Relaxed surfaces of Cs2Na2Si11SnAs8P4 (Pm)

Miller indices refer to the conventional cell with roughly a = 10.1 Å, b = 7.3 Å, c = 11.0 Å, beta = 106.7°. A slab's termination, or an adsorbate's site, needn't be the most stable one. Unless it was free, the lattice is the bulk crystal's, which may come from another functional.

A (001) slab (8 As, 2 Cs, 2 Na, 4 P, 11 Si and 1 Sn atoms), relaxed in r2SCAN with the first 12 atoms held:
28
Lattice="7.2642 0 0 0 10.0891 0 0 0 26.7652" pbc="T T F"
As 1.823 2.105 12.667
As 5.441 2.105 12.667
Si 1.813 5.903 12.691
Si 5.451 5.903 12.691
Si 0 8.916 13.029
Si 3.632 8.922 13.246
Si 0 1.046 13.764
Si 3.632 1.083 13.806
Si 1.801 4.042 14.086
Si 5.463 4.042 14.086
As 1.765 7.802 14.173
As 5.499 7.802 14.173
Na 3.632 7.004 8.253
P 1.669 8.877 9.342
P 5.595 8.877 9.342
Cs 0 1.981 9.497
Si 0 8.248 10.665
Sn 3.632 8.506 10.774
As 3.632 5.783 11.2
As 0 5.863 11.166
As 0 4.042 15.613
As 3.632 4.178 15.591
Si 0 1.618 16.005
Si 3.632 1.806 16.077
P 1.816 1.135 17.239
P 5.448 1.135 17.239
Cs 3.632 8.091 17.287
Na 0 2.939 18.515

A (001) slab (8 As, 2 Cs, 2 Na, 4 P, 11 Si and 1 Sn atoms), relaxed in r2SCAN with the first 12 atoms held:
28
Lattice="7.2642 0 0 0 10.0891 0 0 0 27.0084" pbc="T T F"
As 1.823 2.105 12.789
As 5.441 2.105 12.789
Si 1.813 5.903 12.812
Si 5.451 5.903 12.812
Si 0 8.916 13.15
Si 3.632 8.922 13.367
Si 0 1.046 13.886
Si 3.632 1.083 13.928
Si 1.801 4.042 14.208
Si 5.463 4.042 14.208
As 1.765 7.802 14.294
As 5.499 7.802 14.294
Na 0 7.062 8.329
P 1.651 8.992 9.528
P 5.613 8.992 9.528
Cs 0 2.08 9.646
Sn 3.632 8.35 10.831
Si 0 8.387 10.86
As 3.632 5.71 11.317
As 0 5.935 11.286
As 0 4.102 15.748
As 3.632 4.145 15.706
Si 3.632 1.728 16.138
Si 0 1.724 16.181
P 1.842 1.137 17.355
P 5.422 1.137 17.355
Cs 3.632 8.09 17.391
Na 3.632 2.898 18.702
